Na2HgGeSe4 (I-42m)

Na2HgGeSe4 was modelled from K2HgGeSe4 (I-42m; itself a constructed crystal) by replacing K by Na.

How was it computed?
The geometry is from HSE06 (our DFT code, 420 eV cutoff) under symmetry constraints. Values from r2SCAN (our DFT code), r2SCAN+SOC (our DFT code) and the machine-learned potential PET-OMAD-S follow a separate relaxation.

Computing times, on virtual CPUs of a shared AMD EPYC server
Method | k-points | One run
HSE06 (our DFT code) | 7×7×7 | 3.7 min on 12 CPUs
HSE06 (VASP) | 3×3×3 | not given
r2SCAN (our DFT code) | 7×7×7 | 1.7 min on 1 CPU
r2SCAN+SOC (our DFT code) | 7×7×7 | 2.1 min on 2 CPUs
PET-OMAD-S | n/a | under 1 s on 1 CPU
One run is the wall time to compute the 8-atom cell from scratch, at fixed geometry with those k-points, plus any analysis of its bands, orbitals and charges, which differs between methods. Semilocal runs correct the energies, forces and stresses of HSE06 (VASP) for a coarse k-mesh, and a single run's time leaves them out.

Where are the atoms?
The crystal is tetragonal, I-42m (No. 121), with a = 7.646 Å, c = 6.803 Å. Its sites are Na 4c (0, 1/2, 0); Ge 2b (0, 0, 1/2); Se 8i (0.326, 0.326, 0.212); Hg 2a (0, 0, 0). Hg has 4 Se at 2.71 Å; Ge has 4 Se at 2.37 Å.

What does the calculation predict?
Property | Method and value
Band gap (eV) | HSE06 gives 2.05, r2SCAN gives 1.44, r2SCAN+SOC gives 1.41
Formation energy (eV/atom) | HSE06 gives −0.690, r2SCAN gives −0.716, r2SCAN+SOC gives −0.721, PET-OMAD-S gives −0.598
Volume per atom (Å³) | HSE06 gives 24.86, r2SCAN gives 24.66, r2SCAN+SOC gives 24.62, PET-OMAD-S gives 23.62
Bulk modulus (GPa) | PET-OMAD-S gives 28
Harmonic-mean electron mass (m_e) | r2SCAN gives 0.386
Harmonic-mean hole mass (m_e) | r2SCAN gives 0.91
Shear modulus (GPa) | PET-OMAD-S gives 11
Debye temperature from elasticity (K) | PET-OMAD-S gives 164
Highest TO phonon at Γ (cm⁻¹) | PET-OMAD-S gives 264

In HSE06 the gap is nearly direct.

What is known of its stability?
At 0 K, PBEsol in our DFT code finds no imaginary vibration at the zone centre.